Relaxed structures from a DFT study of P on Si's site at the triple Shockley stacking fault (5,3) on (0001) in SiC (P63mc); 4H polytype

They can include metastable forms, forms that only their symmetry keeps from distorting, and reference structures, such as a clean host or a free molecule. Many lattices were held, and may come from another functional. Learned potentials proposed many of the starting structures, and made any amorphous part.

A periodic cell with the fault and a point defect at one site (144 C, 1 P and 143 Si atoms, charge +1), relaxed in r2SCAN:
288
Lattice="9.2277 -5.3276 0 0 10.6552 0 -1.538 -0.8879 30.1988" pbc="T T T"
Si 4.615 -2.664 0.01
Si 7.691 -2.664 0.009
Si 0.001 0 0.01
Si 3.077 0 0.01
Si 6.153 0 0.01
Si 1.539 2.664 0.01
Si 4.615 2.664 0.01
Si 7.691 2.664 0.01
Si 0.001 5.328 0.01
Si 3.077 5.328 0.01
Si 6.153 5.328 0.01
Si 1.539 7.992 0.01
C 4.615 -2.663 1.9
C 7.691 -2.664 1.899
C 0.001 0 1.9
C 3.077 0 1.9
C 6.153 0 1.9
C 1.539 2.664 1.9
C 4.615 2.664 1.9
C 7.691 2.664 1.9
C 0.001 5.328 1.9
C 3.077 5.328 1.9
C 6.153 5.328 1.9
C 1.539 7.992 1.899
Si 6.153 -3.552 2.527
Si 1.539 -0.888 2.527
Si 4.615 -0.888 2.527
Si 7.691 -0.888 2.526
Si 0.001 1.776 2.526
Si 3.077 1.776 2.527
Si 6.153 1.776 2.527
Si 1.539 4.44 2.527
Si 4.615 4.44 2.527
Si 7.691 4.44 2.527
Si 0.001 7.104 2.527
Si 3.077 7.104 2.527
C 6.153 -3.552 4.412
C 1.539 -0.888 4.412
C 4.615 -0.888 4.412
C 7.691 -0.888 4.412
C 0.001 1.776 4.412
C 3.077 1.776 4.412
C 6.153 1.776 4.412
C 1.539 4.439 4.412
C 4.615 4.439 4.412
C 7.691 4.439 4.412
C 0.001 7.103 4.412
C 3.077 7.103 4.412
Si 7.69 -4.44 5.043
Si 3.077 -1.776 5.043
Si 6.153 -1.776 5.043
Si 1.539 0.888 5.043
Si 4.614 0.888 5.043
Si 7.69 0.888 5.043
Si 0.001 3.551 5.043
Si 3.077 3.552 5.043
Si 6.152 3.551 5.044
Si 1.539 6.215 5.043
Si 4.615 6.215 5.043
Si 0.001 8.879 5.043
C 7.69 -4.44 6.937
C 3.076 -1.776 6.937
C 6.152 -1.776 6.937
C 1.538 0.887 6.937
C 4.614 0.887 6.937
C 7.69 0.887 6.937
C 0 3.551 6.937
C 3.076 3.551 6.937
C 6.152 3.551 6.937
C 1.538 6.215 6.937
C 4.614 6.215 6.937
C 0 8.879 6.937
Si 6.152 -3.552 7.559
Si 1.538 -0.889 7.559
Si 4.614 -0.889 7.559
Si 7.69 -0.888 7.559
Si 0 1.775 7.559
Si 3.076 1.775 7.559
Si 6.152 1.775 7.559
Si 1.538 4.439 7.559
Si 4.614 4.439 7.559
Si 7.69 4.439 7.559
Si 0 7.103 7.559
Si 3.076 7.103 7.559
C 6.152 -3.552 9.45
C 1.538 -0.889 9.45
C 4.614 -0.889 9.449
C 7.69 -0.889 9.45
C 0 1.775 9.449
C 3.076 1.775 9.449
C 6.152 1.775 9.449
C 1.538 4.439 9.45
C 4.614 4.439 9.45
C 7.69 4.439 9.45
C 0 7.103 9.45
C 3.076 7.103 9.45
Si 4.614 -2.665 10.072
Si 7.69 -2.664 10.072
Si 0 -0.001 10.072
Si 3.076 -0.001 10.072
Si 6.152 -0.001 10.072
Si 1.538 2.663 10.072
Si 4.614 2.663 10.072
Si 7.69 2.663 10.072
Si 0 5.327 10.072
Si 3.076 5.327 10.072
Si 6.152 5.327 10.072
Si 1.538 7.991 10.072
C 4.614 -2.665 11.965
C 7.689 -2.664 11.966
C 0 -0.001 11.965
C 3.076 -0.001 11.964
C 6.152 -0.001 11.965
C 1.538 2.663 11.964
C 4.614 2.663 11.964
C 7.69 2.663 11.965
C 0 5.327 11.966
C 3.076 5.327 11.965
C 6.152 5.327 11.965
C 1.538 7.991 11.966
Si 7.69 -4.44 12.586
Si 3.076 -1.777 12.585
Si 6.151 -1.776 12.586
Si 1.537 0.887 12.583
Si 4.614 0.887 12.583
Si 7.689 0.888 12.586
Si 0 3.551 12.585
Si 3.076 3.552 12.583
Si 6.152 3.551 12.585
Si 1.538 6.215 12.586
Si 4.614 6.215 12.586
Si 0 8.879 12.586
C 7.691 -4.439 14.482
C 3.076 -1.776 14.481
C 6.151 -1.776 14.482
C 1.538 0.887 14.478
C 4.614 0.887 14.478
C 7.689 0.888 14.482
C 0 3.551 14.481
C 3.076 3.552 14.478
C 6.152 3.551 14.481
C 1.538 6.214 14.482
C 4.614 6.214 14.482
C 0.001 8.879 14.482
Si 6.152 -3.552 15.1
Si 1.539 -0.888 15.098
Si 4.613 -0.888 15.098
Si 7.69 -0.888 15.099
Si 0.001 1.776 15.098
Si 3.076 1.776 15.087
Si 6.151 1.776 15.098
Si 1.538 4.438 15.098
Si 4.614 4.438 15.098
Si 7.69 4.44 15.099
Si 0 7.103 15.1
Si 3.076 7.103 15.099
C 6.153 -3.552 16.995
C 1.541 -0.885 16.998
C 4.612 -0.885 16.998
C 7.69 -0.888 16.993
C 0.005 1.777 16.998
C 3.077 1.776 16.982
C 6.149 1.776 16.998
C 1.54 4.436 16.998
C 4.613 4.436 16.998
C 7.69 4.44 16.993
C 0.001 7.103 16.995
C 3.077 7.103 16.993
Si 4.613 -2.663 17.618
Si 7.692 -2.663 17.618
Si -0.001 -0.001 17.619
Si 3.077 0.01 17.604
Si 6.155 -0.002 17.619
Si 1.547 2.659 17.604
Si 4.606 2.659 17.604
Si 7.689 2.664 17.618
Si 0.001 5.326 17.618
Si 3.077 5.33 17.619
Si 6.152 5.326 17.618
Si 1.54 7.992 17.618
C 4.61 -2.652 19.513
C 7.703 -2.666 19.513
C -0.004 -0.003 19.515
C 6.157 -0.003 19.515
C 3.077 0.063 19.535
C 1.593 2.632 19.535
C 4.559 2.632 19.535
C 7.677 2.661 19.513
C 0.009 5.318 19.513
C 3.077 5.333 19.515
C 6.144 5.317 19.513
C 1.543 8.004 19.514
Si 6.152 -3.552 20.142
Si 7.696 -0.892 20.144
P 3.076 1.776 20.142
Si 7.684 4.436 20.144
Si 0 7.103 20.142
Si 3.076 7.11 20.144
Si 1.523 -0.884 20.151
Si 4.63 -0.885 20.15
Si -0.004 1.76 20.151
Si 6.157 1.76 20.151
Si 1.55 4.451 20.151
Si 4.603 4.451 20.151
C 6.152 -3.552 22.023
C 1.538 -0.889 22.026
C 4.614 -0.89 22.026
C 7.691 -0.889 22.026
C -0.001 1.776 22.026
C 3.076 1.775 21.96
C 6.153 1.776 22.026
C 1.537 4.44 22.026
C 4.615 4.44 22.026
C 7.689 4.439 22.026
C 0 7.103 22.023
C 3.076 7.104 22.026
Si 7.686 -4.442 22.659
Si 3.076 -1.779 22.661
Si 6.156 -1.779 22.659
Si 1.523 0.879 22.65
Si 4.629 0.879 22.65
Si 7.694 0.886 22.659
Si -0.002 3.553 22.66
Si 3.076 3.569 22.65
Si 6.154 3.553 22.66
Si 1.538 6.22 22.659
Si 4.615 6.22 22.659
Si -0.003 8.876 22.659
C 7.691 -4.439 24.537
C 3.077 -1.776 24.538
C 6.152 -1.776 24.537
C 1.546 0.892 24.526
C 4.607 0.892 24.526
C 7.69 0.889 24.537
C 3.077 3.544 24.526
C 0 3.552 24.538
C 6.153 3.552 24.538
C 1.538 6.215 24.537
C 4.615 6.215 24.538
C 0.001 8.879 24.537
Si 4.614 -2.665 25.177
Si 7.69 -2.663 25.177
Si 0.001 0 25.171
Si 3.077 -0.002 25.173
Si 6.152 0 25.171
Si 1.537 2.665 25.173
Si 4.616 2.665 25.173
Si 7.691 2.664 25.177
Si 0 5.328 25.177
Si 3.077 5.327 25.171
Si 6.153 5.328 25.177
Si 1.539 7.991 25.177
C 4.614 -2.664 27.062
C 7.69 -2.663 27.062
C 0.003 0.001 27.058
C 3.077 0.001 27.059
C 6.15 0.001 27.058
C 1.539 2.663 27.059
C 4.614 2.663 27.059
C 7.691 2.664 27.062
C 0 5.328 27.062
C 3.076 5.325 27.058
C 6.153 5.328 27.062
C 1.539 7.991 27.062
Si 7.691 -4.439 27.692
Si 3.077 -1.776 27.692
Si 6.152 -1.775 27.692
Si 1.539 0.888 27.692
Si 4.614 0.888 27.692
Si 7.69 0.888 27.692
Si 0.001 3.552 27.692
Si 3.077 3.551 27.692
Si 6.153 3.552 27.692
Si 1.539 6.215 27.692
Si 4.615 6.215 27.691
Si 0.001 8.88 27.692
C 7.691 -4.44 29.573
C 3.077 -1.775 29.573
C 6.153 -1.775 29.573
C 1.539 0.888 29.573
C 4.615 0.888 29.573
C 7.69 0.888 29.573
C 0.001 3.552 29.573
C 3.077 3.552 29.573
C 6.152 3.552 29.573
C 1.539 6.215 29.573
C 4.614 6.215 29.573
C 0.001 8.88 29.573

A periodic cell with the fault and a point defect at one site (144 C, 1 P and 143 Si atoms, charge +1), relaxed in r2SCAN:
288
Lattice="9.2277 -5.3276 0 0 10.6552 0 -1.538 -0.8879 30.1988" pbc="T T T"
Si 4.612 -2.663 0.004
Si 7.691 -2.663 0.004
Si 6.154 -0.001 0.005
Si 7.688 2.664 0.004
Si 0 5.326 0.004
Si 3.075 5.33 0.004
Si 6.151 5.326 0.004
Si 9.225 5.326 0.005
Si 1.539 7.992 0.004
C 4.61 -2.652 1.9
C 7.703 -2.666 1.9
C -0.004 -0.003 1.901
C 6.157 -0.002 1.901
C 3.076 0.063 1.921
C 1.593 2.632 1.921
C 4.559 2.632 1.921
C 7.678 2.662 1.9
C 0.009 5.318 1.9
C 3.076 5.333 1.901
C 6.144 5.318 1.9
C 1.543 8.004 1.9
Si 6.152 -3.552 2.528
Si 1.522 -0.884 2.537
Si 4.63 -0.884 2.537
Si 7.696 -0.891 2.53
Si -0.005 1.76 2.536
P 3.076 1.776 2.528
Si 6.157 1.76 2.536
Si 7.684 4.436 2.53
Si 1.549 4.452 2.536
Si 4.603 4.452 2.536
Si 0 7.104 2.528
Si 3.076 7.11 2.53
C 3.076 1.776 4.345
C 6.152 -3.552 4.41
C 1.538 -0.889 4.411
C 4.615 -0.889 4.411
C 7.691 -0.888 4.411
C -0.001 1.776 4.411
C 6.153 1.776 4.411
C 1.538 4.441 4.411
C 4.615 4.441 4.411
C 7.69 4.439 4.411
C 0.001 7.104 4.41
C 3.077 7.105 4.411
Si 1.524 0.88 5.041
Si 4.628 0.88 5.04
Si 3.076 3.568 5.04
Si 7.686 -4.441 5.05
Si 3.076 -1.778 5.05
Si 6.156 -1.778 5.05
Si 7.694 0.886 5.05
Si -0.002 3.553 5.05
Si 6.155 3.553 5.051
Si 1.538 6.22 5.05
Si 4.615 6.22 5.05
Si -0.003 8.877 5.05
C 7.69 -4.439 6.935
C 3.076 -1.777 6.934
C 6.151 -1.776 6.935
C 1.544 0.891 6.922
C 4.607 0.891 6.922
C 7.689 0.888 6.935
C 3.076 3.544 6.922
C -0.001 3.552 6.934
C 6.153 3.552 6.934
C 1.538 6.215 6.935
C 4.614 6.215 6.935
C 0.001 8.88 6.935
Si 6.152 -3.552 7.567
Si 1.539 -0.889 7.563
Si 4.612 -0.889 7.563
Si 7.689 -0.887 7.567
Si 0 1.777 7.563
Si 3.076 1.776 7.565
Si 6.151 1.777 7.563
Si 1.537 4.439 7.563
Si 4.615 4.439 7.563
Si 7.691 4.44 7.567
Si 0 7.104 7.567
Si 3.076 7.102 7.567
C 6.152 -3.552 9.447
C 1.538 -0.886 9.444
C 4.614 -0.886 9.444
C 7.69 -0.888 9.447
C 0.002 1.775 9.444
C 3.076 1.776 9.444
C 6.15 1.775 9.444
C 1.54 4.439 9.444
C 4.612 4.439 9.444
C 7.689 4.439 9.447
C 0 7.104 9.447
C 3.076 7.104 9.447
Si 4.614 -2.663 10.078
Si 7.691 -2.664 10.078
Si 0 0 10.078
Si 3.076 0 10.078
Si 6.152 0 10.078
Si 1.538 2.664 10.078
Si 4.614 2.664 10.078
Si 7.689 2.663 10.078
Si 0.001 5.328 10.078
Si 3.076 5.328 10.078
Si 6.151 5.327 10.078
Si 1.538 7.992 10.078
C 4.614 -2.663 11.961
C 7.691 -2.664 11.961
C 0 0 11.961
C 3.076 0 11.96
C 6.152 0 11.961
C 1.538 2.664 11.96
C 4.614 2.664 11.96
C 7.69 2.664 11.961
C 0.001 5.327 11.961
C 3.076 5.328 11.961
C 6.152 5.327 11.961
C 1.538 7.992 11.961
Si 7.69 -4.44 12.591
Si 3.076 -1.776 12.592
Si 6.152 -1.776 12.591
Si 1.538 0.888 12.592
Si 4.614 0.888 12.592
Si 7.69 0.888 12.592
Si 0 3.552 12.592
Si 3.076 3.552 12.591
Si 6.152 3.552 12.592
Si 1.538 6.216 12.591
Si 4.614 6.216 12.592
Si 0 8.879 12.591
C 7.69 -4.44 14.476
C 3.076 -1.776 14.476
C 6.152 -1.776 14.476
C 1.539 0.888 14.476
C 4.614 0.888 14.476
C 7.69 0.888 14.476
C 0.001 3.552 14.476
C 3.076 3.552 14.476
C 6.152 3.552 14.476
C 1.538 6.216 14.476
C 4.614 6.216 14.476
C 0.001 8.879 14.476
Si 6.152 -3.552 15.104
Si 1.538 -0.888 15.104
Si 4.614 -0.888 15.104
Si 7.69 -0.888 15.104
Si 0 1.776 15.104
Si 3.077 1.776 15.105
Si 6.152 1.776 15.104
Si 1.539 4.44 15.104
Si 4.614 4.44 15.104
Si 7.69 4.44 15.105
Si 0.001 7.104 15.104
Si 3.076 7.104 15.104
C 6.153 -3.552 16.991
C 1.539 -0.888 16.99
C 4.615 -0.888 16.99
C 7.69 -0.888 16.99
C 0.001 1.776 16.99
C 3.077 1.776 16.99
C 6.153 1.776 16.99
C 1.539 4.44 16.99
C 4.615 4.44 16.99
C 7.69 4.44 16.99
C 0.001 7.103 16.991
C 3.077 7.103 16.99
Si 4.614 -2.664 17.621
Si 7.69 -2.664 17.621
Si 0.001 0 17.621
Si 3.077 0 17.621
Si 6.152 0 17.622
Si 1.539 2.664 17.621
Si 4.615 2.664 17.621
Si 7.69 2.664 17.621
Si 0.001 5.328 17.622
Si 3.077 5.328 17.622
Si 6.153 5.328 17.621
Si 1.539 7.991 17.621
C 4.614 -2.664 19.515
C 7.69 -2.664 19.515
C 0 0 19.515
C 3.076 0 19.515
C 6.152 0 19.515
C 1.538 2.664 19.515
C 4.614 2.664 19.515
C 7.69 2.663 19.515
C 0 5.327 19.515
C 3.076 5.327 19.515
C 6.152 5.327 19.515
C 1.538 7.991 19.515
Si 6.152 -3.552 20.138
Si 1.538 -0.888 20.137
Si 4.614 -0.888 20.137
Si 7.69 -0.888 20.138
Si 0 1.776 20.137
Si 3.076 1.776 20.137
Si 6.152 1.776 20.138
Si 1.538 4.439 20.137
Si 4.614 4.439 20.138
Si 7.69 4.439 20.137
Si 0 7.103 20.138
Si 3.076 7.103 20.138
C 6.151 -3.552 22.028
C 1.537 -0.889 22.027
C 4.613 -0.889 22.027
C 7.689 -0.889 22.028
C -0.001 1.775 22.027
C 3.075 1.775 22.027
C 6.151 1.775 22.028
C 1.537 4.439 22.028
C 4.613 4.439 22.028
C 7.689 4.439 22.027
C -0.001 7.102 22.028
C 3.075 7.102 22.028
Si 7.689 -4.441 22.649
Si 3.075 -1.777 22.649
Si 1.537 0.887 22.649
Si 4.613 0.887 22.649
Si -0.001 3.551 22.649
Si 3.075 3.551 22.649
Si -0.001 8.878 22.649
Si 6.151 -1.777 22.65
Si 7.689 0.887 22.65
Si 6.151 3.551 22.65
Si 1.537 6.215 22.65
Si 4.613 6.215 22.65
C 7.688 -4.441 24.541
C 3.075 -1.777 24.541
C 6.15 -1.777 24.543
C 1.537 0.887 24.541
C 4.613 0.887 24.541
C 7.689 0.887 24.543
C -0.001 3.551 24.541
C 3.075 3.551 24.541
C 6.151 3.551 24.543
C 1.537 6.214 24.543
C 4.613 6.215 24.543
C -0.001 8.878 24.541
Si 4.612 -2.665 25.168
Si 7.689 -2.665 25.167
Si -0.002 -0.001 25.165
Si 3.075 -0.001 25.165
Si 6.15 -0.001 25.168
Si 1.537 2.664 25.165
Si 4.613 2.663 25.167
Si 7.689 2.663 25.168
Si -0.001 5.326 25.168
Si 3.075 5.326 25.168
Si 6.151 5.327 25.168
Si 1.537 7.991 25.167
C 4.612 -2.664 27.068
C 7.689 -2.665 27.067
C -0.001 -0.001 27.064
C 3.076 -0.001 27.064
C 6.15 0 27.068
C 1.537 2.663 27.064
C 4.613 2.663 27.067
C 7.69 2.664 27.068
C -0.001 5.326 27.068
C 3.075 5.326 27.068
C 6.152 5.328 27.068
C 1.537 7.991 27.067
Si 7.69 -4.44 27.683
Si 3.074 -1.776 27.683
Si 6.151 -1.776 27.684
Si 1.537 0.887 27.671
Si 4.612 0.888 27.683
Si 7.689 0.887 27.685
Si -0.001 3.55 27.683
Si 3.075 3.55 27.683
Si 6.151 3.551 27.684
Si 1.537 6.214 27.684
Si 4.613 6.215 27.685
Si 0 8.879 27.683
C 7.693 -4.439 29.582
C 3.073 -1.773 29.583
C 6.151 -1.776 29.577
C 1.538 0.888 29.566
C 4.61 0.888 29.583
C 7.689 0.888 29.579
C 0.001 3.547 29.583
C 3.074 3.548 29.582
C 6.151 3.551 29.577
C 1.538 6.215 29.577
C 4.613 6.215 29.579
C 0.002 8.882 29.583
Si 1.538 -0.878 30.189
Si 0.008 1.77 30.189
Si 3.067 1.771 30.189

A periodic cell with the fault and a point defect at one site (144 C, 1 P and 143 Si atoms, charge +1), relaxed in r2SCAN:
288
Lattice="9.2277 -5.3276 0 0 10.6552 0 -1.538 -0.8879 30.1988" pbc="T T T"
Si 4.608 -2.659 0.013
Si 7.673 -2.668 0.019
P 0.001 0 0.005
Si 3.081 0.018 0.019
Si 6.153 0.001 0.012
Si 1.555 2.659 0.019
Si 4.621 2.668 0.013
Si 7.703 2.652 0.019
Si 0.001 5.32 0.013
Si 3.076 5.328 0.012
Si 6.147 5.345 0.02
Si 1.526 7.98 0.02
C 0.001 0.001 1.834
C 4.614 -2.662 1.901
C 7.688 -2.663 1.901
C 3.078 0.003 1.901
C 6.153 0.001 1.9
C 1.542 2.664 1.901
C 4.616 2.665 1.901
C 7.692 2.662 1.901
C 0.001 5.328 1.901
C 3.077 5.328 1.9
C 6.151 5.331 1.901
C 1.538 7.99 1.901
Si 6.149 -3.549 2.536
Si 1.553 -0.895 2.522
Si 4.618 -0.888 2.532
Si 7.69 -0.884 2.532
Si 0.001 1.793 2.522
Si 3.081 1.779 2.536
Si 6.15 1.774 2.532
Si 1.54 4.444 2.533
Si 4.611 4.44 2.532
Si 7.676 4.432 2.522
Si 0.001 7.1 2.536
Si 3.079 7.102 2.532
C 6.151 -3.55 4.412
C 1.531 -0.883 4.397
C 4.614 -0.886 4.41
C 7.69 -0.888 4.41
C 0 1.769 4.397
C 3.078 1.777 4.412
C 6.154 1.777 4.41
C 1.539 4.439 4.41
C 4.615 4.442 4.41
C 7.697 4.444 4.397
C 0.001 7.103 4.412
C 3.075 7.104 4.41
Si 7.689 -4.438 5.045
Si 3.075 -1.775 5.044
Si 6.151 -1.775 5.05
Si 1.54 0.889 5.045
Si 4.616 0.889 5.05
Si 7.69 0.887 5.05
Si 0 3.551 5.044
Si 6.153 3.553 5.044
Si 4.613 6.217 5.05
Si 0 8.879 5.045
Si 3.077 3.553 5.05
Si 1.538 6.215 5.05
C 7.69 -4.439 6.931
C 3.073 -1.774 6.931
C 6.151 -1.775 6.935
C 1.537 0.888 6.931
C 4.614 0.889 6.935
C 7.69 0.888 6.935
C 0 3.549 6.931
C 3.077 3.552 6.935
C 6.154 3.554 6.931
C 1.537 6.215 6.935
C 4.613 6.217 6.935
C 0 8.88 6.931
Si 6.152 -3.551 7.565
Si 1.537 -0.887 7.564
Si 4.613 -0.887 7.564
Si 7.69 -0.889 7.564
Si 0 1.775 7.564
Si 3.076 1.776 7.565
Si 6.153 1.777 7.564
Si 1.538 4.439 7.564
Si 4.615 4.441 7.564
Si 7.69 4.441 7.564
Si 0 7.104 7.565
Si 3.075 7.105 7.564
C 6.152 -3.552 9.447
C 1.538 -0.887 9.446
C 4.613 -0.888 9.446
C 7.69 -0.888 9.446
C 0 1.776 9.446
C 3.076 1.776 9.446
C 6.152 1.777 9.446
C 1.537 4.44 9.446
C 4.614 4.44 9.446
C 7.69 4.44 9.446
C 0 7.104 9.446
C 3.076 7.104 9.446
Si 4.614 -2.663 10.077
Si 7.69 -2.663 10.077
Si 0 0 10.077
Si 3.076 0 10.077
Si 6.152 0 10.077
Si 1.538 2.664 10.077
Si 4.614 2.664 10.077
Si 7.69 2.665 10.077
Si 0 5.328 10.077
Si 3.076 5.328 10.077
Si 6.152 5.328 10.077
Si 1.538 7.992 10.077
C 4.614 -2.664 11.962
C 7.69 -2.663 11.962
C 0 0 11.962
C 3.076 0 11.962
C 6.152 0 11.961
C 1.538 2.664 11.962
C 4.614 2.664 11.962
C 7.69 2.664 11.962
C 0 5.328 11.962
C 3.076 5.328 11.961
C 6.152 5.328 11.962
C 1.538 7.992 11.962
Si 7.69 -4.439 12.59
Si 3.076 -1.776 12.59
Si 6.152 -1.776 12.59
Si 1.538 0.888 12.59
Si 4.614 0.888 12.59
Si 7.69 0.888 12.59
Si 0 3.552 12.591
Si 3.076 3.552 12.59
Si 6.152 3.552 12.59
Si 1.538 6.216 12.59
Si 4.614 6.216 12.59
Si 0 8.88 12.59
C 7.69 -4.439 14.477
C 3.076 -1.775 14.477
C 6.152 -1.775 14.477
C 1.538 0.889 14.477
C 4.614 0.889 14.477
C 7.69 0.888 14.477
C 0 3.552 14.477
C 3.076 3.552 14.477
C 6.152 3.552 14.477
C 1.539 6.216 14.477
C 4.614 6.216 14.477
C 0.001 8.88 14.477
Si 6.152 -3.551 15.103
Si 1.539 -0.887 15.103
Si 4.614 -0.887 15.103
Si 7.69 -0.887 15.103
Si 0.001 1.777 15.103
Si 3.076 1.777 15.103
Si 6.152 1.776 15.103
Si 1.539 4.44 15.103
Si 4.614 4.44 15.103
Si 7.69 4.44 15.103
Si 0.001 7.104 15.103
Si 3.077 7.104 15.103
C 6.153 -3.551 16.991
C 1.539 -0.887 16.991
C 4.615 -0.887 16.991
C 7.691 -0.887 16.991
C 0.001 1.777 16.991
C 3.077 1.777 16.991
C 6.153 1.776 16.991
C 1.539 4.44 16.991
C 4.615 4.441 16.991
C 7.691 4.44 16.991
C 0.001 7.104 16.991
C 3.077 7.104 16.991
Si 4.615 -2.663 17.62
Si 7.691 -2.663 17.62
Si 0.001 0.001 17.62
Si 3.077 0.001 17.62
Si 6.153 0.001 17.62
Si 1.539 2.665 17.62
Si 4.615 2.665 17.62
Si 7.691 2.664 17.62
Si 0.001 5.328 17.62
Si 3.077 5.328 17.62
Si 6.153 5.328 17.62
Si 1.539 7.992 17.62
C 4.615 -2.663 19.516
C 7.691 -2.663 19.515
C 0.001 0.001 19.515
C 3.077 0.001 19.516
C 6.153 0 19.516
C 1.539 2.665 19.516
C 4.615 2.665 19.515
C 7.691 2.664 19.515
C 0.001 5.328 19.516
C 3.077 5.328 19.516
C 6.153 5.328 19.515
C 1.539 7.992 19.515
Si 6.152 -3.551 20.136
Si 1.539 -0.887 20.136
Si 4.615 -0.887 20.137
Si 7.691 -0.888 20.136
Si 0.001 1.777 20.136
Si 3.077 1.777 20.136
Si 6.153 1.776 20.136
Si 1.539 4.44 20.137
Si 4.614 4.44 20.135
Si 7.691 4.44 20.135
Si 0.001 7.104 20.135
Si 3.076 7.104 20.136
C 6.152 -3.552 22.028
C 1.538 -0.888 22.028
C 4.614 -0.888 22.03
C 7.69 -0.889 22.028
C 0 1.776 22.028
C 3.076 1.776 22.028
C 6.152 1.776 22.028
C 1.538 4.44 22.03
C 4.614 4.44 22.028
C 7.69 4.44 22.027
C 0 7.103 22.028
C 3.075 7.104 22.028
Si 7.69 -4.44 22.646
Si 3.075 -1.776 22.649
Si 6.152 -1.777 22.649
Si 1.538 0.888 22.648
Si 4.614 0.889 22.649
Si 7.69 0.887 22.648
Si -0.001 3.551 22.649
Si 3.077 3.552 22.649
Si 6.152 3.552 22.646
Si 1.538 6.216 22.649
Si 4.613 6.216 22.648
Si 0 8.879 22.646
C 7.69 -4.44 24.541
C 3.074 -1.776 24.545
C 6.153 -1.777 24.544
C 1.539 0.889 24.541
C 4.615 0.889 24.544
C 7.69 0.887 24.541
C -0.001 3.55 24.545
C 3.078 3.552 24.544
C 6.153 3.552 24.541
C 1.537 6.217 24.544
C 4.613 6.216 24.541
C -0.001 8.88 24.541
Si 4.613 -2.663 25.167
Si 7.69 -2.667 25.168
Si 0.002 0.001 25.16
Si 3.077 0.001 25.167
Si 6.152 -0.001 25.167
Si 1.539 2.664 25.167
Si 4.617 2.665 25.168
Si 7.69 2.662 25.16
Si 0 5.327 25.167
Si 3.075 5.329 25.167
Si 6.151 5.328 25.16
Si 1.535 7.993 25.168
C 4.611 -2.663 27.066
C 7.69 -2.672 27.076
C 0.002 0.001 27.063
C 3.078 0.003 27.066
C 6.153 -0.003 27.066
C 1.541 2.665 27.066
C 4.621 2.668 27.076
C 7.69 2.662 27.063
C -0.001 5.325 27.066
C 3.074 5.33 27.066
C 6.15 5.329 27.063
C 1.531 7.996 27.076
Si 7.69 -4.451 27.669
Si 3.074 -1.772 27.685
Si 6.15 -1.779 27.685
Si 1.543 0.891 27.682
Si 4.618 0.888 27.685
Si 7.69 0.883 27.682
Si 0.003 3.549 27.685
Si 3.078 3.556 27.685
Si 6.162 3.558 27.669
Si 1.534 6.216 27.685
Si 4.609 6.219 27.682
Si -0.01 8.886 27.669
C 7.69 -4.501 29.594
C 3.064 -1.772 29.575
C 6.156 -1.788 29.575
C 1.543 0.891 29.574
C 4.624 0.898 29.575
C 7.691 0.883 29.574
C -0.003 3.54 29.575
C 3.089 3.556 29.575
C 6.205 3.583 29.594
C 1.53 6.225 29.575
C 4.61 6.219 29.574
C -0.052 8.911 29.594
